Relaxed structures: I4/m Ti5Te4(110) on P-421m BaSe3(001)

4 cells of Ti5Te4(110) on 2 of BaSe3(001), with [001] along [100]; the film is strained by +1.8% and −2.2% in the plane and +0.3% along its normal. The learned potential PET-MAD placed the film on the substrate, for up to three pairs of terminations. DFT then relaxed up to 6 Å on each side of the interface, with the rest of the substrate held and the rest of the film rigid, and the same atoms of each slab alone.

The interface (24 Ba, 72 Se, 32 Te and 40 Ti atoms), relaxed in r2SCAN+rVV10:
168
Lattice="7.3075 0 0 0 14.6151 0 0 0 53.76" pbc="T T F"
Se 5.935 2.297 7.245
Se 5.935 9.604 7.245
Se 1.35 5.029 7.255
Se 1.35 12.337 7.255
Se 7.296 3.659 8.634
Se 7.296 10.967 8.634
Ba 7.306 0.019 9.169
Ba 3.65 3.667 9.166
Ba 7.306 7.326 9.169
Ba 3.65 10.975 9.166
Se 3.659 0.01 10.019
Se 3.659 7.317 10.019
Se 5.088 5.875 11.248
Se 5.088 13.183 11.248
Se 2.22 1.436 11.255
Se 2.22 8.744 11.255
Se 5.886 2.237 11.421
Se 1.414 5.074 11.418
Se 5.886 9.545 11.421
Se 1.414 12.381 11.418
Se 0 3.654 12.723
Se 0 10.961 12.723
Ba 0 0 13.447
Ba 3.654 3.654 13.447
Ba 0 7.308 13.447
Ba 3.654 10.961 13.447
Se 3.654 0 14.171
Se 3.654 7.308 14.171
Se 2.256 1.398 15.503
Se 5.051 5.91 15.503
Se 2.256 8.705 15.503
Se 5.051 13.218 15.503
Se 5.91 2.256 15.619
Se 1.397 5.051 15.619
Se 5.91 9.564 15.619
Se 1.397 12.359 15.619
Se 0 3.654 16.951
Se 0 10.961 16.951
Ba 0 0 17.676
Ba 3.654 3.654 17.676
Ba 0 7.308 17.676
Ba 3.654 10.961 17.676
Se 3.654 0 18.4
Se 3.654 7.308 18.4
Se 2.256 1.398 19.732
Se 5.051 5.91 19.732
Se 2.256 8.705 19.732
Se 5.051 13.218 19.732
Se 5.91 2.256 19.848
Se 1.397 5.051 19.848
Se 5.91 9.564 19.848
Se 1.397 12.359 19.848
Se 0 3.654 21.18
Se 0 10.961 21.18
Ba 0 0 21.904
Ba 3.654 3.654 21.904
Ba 0 7.308 21.904
Ba 3.654 10.961 21.904
Se 3.654 0 22.629
Se 3.654 7.308 22.629
Se 2.256 1.398 23.96
Se 5.051 5.91 23.96
Se 2.256 8.705 23.96
Se 5.051 13.218 23.96
Se 5.91 2.256 24.077
Se 1.397 5.051 24.077
Se 5.91 9.564 24.077
Se 1.397 12.359 24.077
Se 0 3.654 25.409
Se 0 10.961 25.409
Ba 0 0 26.133
Ba 3.654 3.654 26.133
Ba 0 7.308 26.133
Ba 3.654 10.961 26.133
Se 3.636 0.009 26.85
Se 3.693 7.304 26.917
Se 2.192 1.43 28.087
Se 5.063 5.865 28.225
Se 2.252 8.704 28.21
Se 1.353 12.348 28.239
Se 5.019 13.216 28.202
Se 5.934 2.236 28.34
Se 5.829 9.539 28.349
Se 1.477 5.043 28.462
Se 7.275 10.97 29.591
Se 0.009 3.628 29.716
Ba 0.026 7.306 30.34
Ba 0.026 14.573 30.348
Ba 3.656 3.264 30.446
Ba 3.546 11.072 30.357
Se 3.478 14.355 31.155
Se 4.633 7.176 32.212
Se 5.943 2.033 32.293
Se 5.628 9.356 32.315
Se 2.061 1.258 32.408
Se 1.85 9.213 32.377
Ti 3.895 9.407 34.205
Ti 0.35 9.561 34.322
Te 0.431 4.339 34.456
Te 4.018 4.416 34.477
Te 2.251 11.718 34.482
Te 5.848 11.696 34.451
Ti 5.834 2.307 34.616
Ti 2.29 2.234 34.756
Te 4.088 0.29 35.33
Te 5.89 7.666 35.347
Te 0.342 0.333 35.375
Te 2.186 7.622 35.367
Ti 5.904 5.102 36.401
Ti 2.181 5.113 36.461
Ti 0.384 12.351 36.45
Ti 4.05 12.363 36.476
Ti 0.382 2.827 36.935
Ti 4.042 2.806 36.915
Ti 2.208 10.112 36.875
Ti 5.869 10.128 36.881
Ti 2.232 0.527 37.358
Ti 5.856 0.511 37.423
Ti 0.386 7.886 37.403
Ti 4.032 7.899 37.371
Te 0.374 5.305 38.51
Te 4.052 5.302 38.466
Te 2.211 12.595 38.499
Te 5.872 12.589 38.514
Ti 2.213 3.303 39.145
Ti 5.866 3.303 39.145
Ti 0.386 10.611 39.145
Ti 4.04 10.611 39.145
Te 0.386 1.228 39.343
Te 4.04 1.228 39.343
Te 2.213 8.535 39.343
Te 5.867 8.535 39.343
Te 2.213 4.439 41.677
Te 5.867 4.439 41.677
Te 0.386 11.747 41.677
Te 4.04 11.747 41.677
Ti 0.386 2.364 41.876
Ti 4.04 2.364 41.876
Ti 2.213 9.672 41.876
Ti 5.867 9.672 41.876
Te 2.212 0.335 42.494
Te 5.866 0.335 42.494
Te 0.386 7.643 42.494
Te 4.039 7.643 42.494
Ti 0.386 5.12 43.662
Ti 4.04 5.12 43.662
Ti 2.213 12.428 43.662
Ti 5.867 12.428 43.662
Ti 2.213 2.791 44.038
Ti 5.867 2.791 44.038
Ti 0.386 10.099 44.038
Ti 4.04 10.099 44.038
Ti 0.387 0.475 44.572
Ti 4.04 0.475 44.572
Ti 2.213 7.782 44.572
Ti 5.867 7.782 44.572
Te 2.212 5.282 45.753
Te 5.866 5.282 45.753
Te 0.385 12.589 45.753
Te 4.039 12.589 45.753
Ti 0.384 3.235 45.999
Ti 4.037 3.235 45.999
Ti 2.211 10.542 45.999
Ti 5.864 10.542 45.999
Te 2.212 1.234 46.536
Te 5.866 1.234 46.536
Te 0.385 8.541 46.536
Te 4.039 8.541 46.536

The strained slab of I4/m Ti5Te4(110) alone (32 Te and 40 Ti atoms), relaxed in r2SCAN+rVV10:
72
Lattice="7.3075 0 0 0 14.6151 0 0 0 25.6" pbc="T T F"
Te 0.371 4.439 6.794
Te 4.025 4.441 6.794
Te 2.198 11.748 6.794
Te 5.852 11.747 6.794
Ti 2.199 2.441 7.353
Ti 5.85 2.441 7.353
Ti 0.372 9.748 7.353
Ti 4.023 9.748 7.353
Te 0.371 0.411 7.562
Te 4.025 0.41 7.564
Te 2.198 7.717 7.564
Te 5.852 7.719 7.562
Ti 2.197 5.247 8.757
Ti 5.852 5.248 8.757
Ti 0.37 12.556 8.757
Ti 4.025 12.555 8.757
Ti 0.371 2.862 9.275
Ti 4.025 2.862 9.275
Ti 2.197 10.169 9.275
Ti 5.852 10.169 9.275
Ti 2.197 0.504 9.651
Ti 5.852 0.503 9.651
Ti 0.37 7.811 9.651
Ti 4.025 7.811 9.651
Te 0.371 5.311 10.819
Te 4.025 5.311 10.818
Te 2.198 12.618 10.818
Te 5.852 12.618 10.819
Ti 2.198 3.295 11.437
Ti 5.851 3.295 11.437
Ti 0.371 10.602 11.437
Ti 4.025 10.602 11.437
Te 0.371 1.22 11.636
Te 4.025 1.22 11.636
Te 2.198 8.527 11.636
Te 5.852 8.527 11.636
Te 2.198 4.431 13.97
Te 5.852 4.431 13.97
Te 0.371 11.738 13.97
Te 4.025 11.738 13.97
Ti 0.371 2.356 14.169
Ti 4.025 2.356 14.169
Ti 2.198 9.663 14.169
Ti 5.852 9.663 14.169
Te 2.198 0.327 14.787
Te 5.851 0.327 14.787
Te 0.371 7.635 14.787
Te 4.024 7.635 14.787
Ti 0.371 5.112 15.954
Ti 4.025 5.112 15.954
Ti 2.198 12.419 15.954
Ti 5.852 12.419 15.954
Ti 2.198 2.783 16.33
Ti 5.852 2.783 16.33
Ti 0.371 10.09 16.33
Ti 4.025 10.09 16.33
Ti 0.372 0.466 16.864
Ti 4.026 0.466 16.864
Ti 2.199 7.774 16.864
Ti 5.852 7.774 16.864
Te 2.197 5.273 18.046
Te 5.851 5.273 18.046
Te 0.37 12.581 18.046
Te 4.024 12.581 18.046
Ti 0.369 3.226 18.291
Ti 4.022 3.226 18.291
Ti 2.196 10.534 18.291
Ti 5.849 10.534 18.291
Te 2.197 1.226 18.829
Te 5.851 1.226 18.829
Te 0.37 8.533 18.829
Te 4.024 8.533 18.829
